Relaxed surfaces of BTi3N2Pd2Au (P-3m1)

Miller indices refer to the conventional cell with roughly a = 2.9 Å, c = 28.5 Å. A slab's termination, or an adsorbate's site, needn't be the most stable one. Unless it was free, the lattice is the bulk crystal's, which may come from another functional.

A (0001) slab with F added as an adsorbate (Au6B6FN12Pd12Ti18), relaxed in r2SCAN with the first 48 atoms held:
55
Lattice="0 5.1088 0 -4.4244 2.5544 0 0 0 40.8692" pbc="T T F"
Au -1.475 0.851 6.08
Au -2.95 3.406 6.08
Au 0 3.406 6.08
Pd 0 0 8.325
Pd -1.475 2.554 8.325
Pd -2.95 5.109 8.325
Pd -2.95 1.703 10.557
Pd 0 1.703 10.557
Pd -1.475 4.257 10.557
Ti -1.475 0.851 12.626
Ti -2.95 3.406 12.626
Ti 0 3.406 12.626
N 0 0 13.806
N -1.475 2.554 13.806
N -2.95 5.109 13.806
Ti -2.95 1.703 15.025
Ti 0 1.703 15.025
Ti -1.475 4.257 15.025
N -1.475 0.851 16.264
N -2.95 3.406 16.264
N 0 3.406 16.264
Ti 0 0 17.551
Ti -1.475 2.554 17.551
Ti -2.95 5.109 17.551
B -2.95 1.703 19.141
B 0 1.703 19.141
B -1.475 4.257 19.141
B -1.475 0.851 19.229
B -2.95 3.406 19.229
B 0 3.406 19.229
Ti 0 0 20.818
Ti -1.475 2.554 20.818
Ti -2.95 5.109 20.818
N -2.95 1.703 22.105
N 0 1.703 22.105
N -1.475 4.257 22.105
Ti -1.475 0.851 23.344
Ti -2.95 3.406 23.344
Ti 0 3.406 23.344
N 0 0 24.564
N -1.475 2.554 24.564
N -2.95 5.109 24.564
Ti -2.95 1.703 25.743
Ti 0 1.703 25.743
Ti -1.475 4.257 25.743
Pd -1.475 0.851 27.812
Pd -2.95 3.406 27.812
Pd 0 3.406 27.812
Pd -0.01 0.006 30.035
Pd -1.476 2.543 30.035
Pd -2.94 5.115 30.035
Au -3.067 1.771 32.259
Au -1.476 4.124 32.259
Au -4.309 4.325 32.259
F -1.477 0.853 33.714

A (0001) slab with F added as an adsorbate (Au6B6FN12Pd12Ti18), relaxed in r2SCAN with the first 48 atoms held:
55
Lattice="0 5.1088 0 -4.4244 2.5544 0 0 0 40.8692" pbc="T T F"
Au -1.475 0.851 6.08
Au -2.95 3.406 6.08
Au 0 3.406 6.08
Pd 0 0 8.325
Pd -1.475 2.554 8.325
Pd -2.95 5.109 8.325
Pd -2.95 1.703 10.557
Pd 0 1.703 10.557
Pd -1.475 4.257 10.557
Ti -1.475 0.851 12.626
Ti -2.95 3.406 12.626
Ti 0 3.406 12.626
N 0 0 13.806
N -1.475 2.554 13.806
N -2.95 5.109 13.806
Ti -2.95 1.703 15.025
Ti 0 1.703 15.025
Ti -1.475 4.257 15.025
N -1.475 0.851 16.264
N -2.95 3.406 16.264
N 0 3.406 16.264
Ti 0 0 17.551
Ti -1.475 2.554 17.551
Ti -2.95 5.109 17.551
B -2.95 1.703 19.141
B 0 1.703 19.141
B -1.475 4.257 19.141
B -1.475 0.851 19.229
B -2.95 3.406 19.229
B 0 3.406 19.229
Ti 0 0 20.818
Ti -1.475 2.554 20.818
Ti -2.95 5.109 20.818
N -2.95 1.703 22.105
N 0 1.703 22.105
N -1.475 4.257 22.105
Ti -1.475 0.851 23.344
Ti -2.95 3.406 23.344
Ti 0 3.406 23.344
N 0 0 24.564
N -1.475 2.554 24.564
N -2.95 5.109 24.564
Ti -2.95 1.703 25.743
Ti 0 1.703 25.743
Ti -1.475 4.257 25.743
Pd -1.475 0.851 27.812
Pd -2.95 3.406 27.812
Pd 0 3.406 27.812
Pd -1.475 2.554 30.027
Pd -2.95 5.109 30.027
Pd 0 0 30.052
Au -2.878 1.662 32.273
Au 0 1.785 32.273
Au -1.546 4.216 32.273
F 0 0 33.83

A (0001) slab with F added as an adsorbate (Au6B6FN12Pd12Ti18), relaxed in r2SCAN with the first 48 atoms held:
55
Lattice="0 5.1088 0 -4.4244 2.5544 0 0 0 40.8692" pbc="T T F"
Au -1.475 0.851 6.08
Au -2.95 3.406 6.08
Au 0 3.406 6.08
Pd 0 0 8.325
Pd -1.475 2.554 8.325
Pd -2.95 5.109 8.325
Pd -2.95 1.703 10.557
Pd 0 1.703 10.557
Pd -1.475 4.257 10.557
Ti -1.475 0.851 12.626
Ti -2.95 3.406 12.626
Ti 0 3.406 12.626
N 0 0 13.806
N -1.475 2.554 13.806
N -2.95 5.109 13.806
Ti -2.95 1.703 15.025
Ti 0 1.703 15.025
Ti -1.475 4.257 15.025
N -1.475 0.851 16.264
N -2.95 3.406 16.264
N 0 3.406 16.264
Ti 0 0 17.551
Ti -1.475 2.554 17.551
Ti -2.95 5.109 17.551
B -2.95 1.703 19.141
B 0 1.703 19.141
B -1.475 4.257 19.141
B -1.475 0.851 19.229
B -2.95 3.406 19.229
B 0 3.406 19.229
Ti 0 0 20.818
Ti -1.475 2.554 20.818
Ti -2.95 5.109 20.818
N -2.95 1.703 22.105
N 0 1.703 22.105
N -1.475 4.257 22.105
Ti -1.475 0.851 23.344
Ti -2.95 3.406 23.344
Ti 0 3.406 23.344
N 0 0 24.564
N -1.475 2.554 24.564
N -2.95 5.109 24.564
Ti -2.95 1.703 25.743
Ti 0 1.703 25.743
Ti -1.475 4.257 25.743
Pd -1.475 0.851 27.812
Pd -2.95 3.406 27.812
Pd 0 3.406 27.812
Pd 0 0.034 30.033
Pd -1.445 2.537 30.033
Pd -2.979 5.092 30.033
Au -2.95 1.703 32.242
Au -1.475 4.257 32.242
Au 0 1.703 32.295
F 0 1.703 34.301
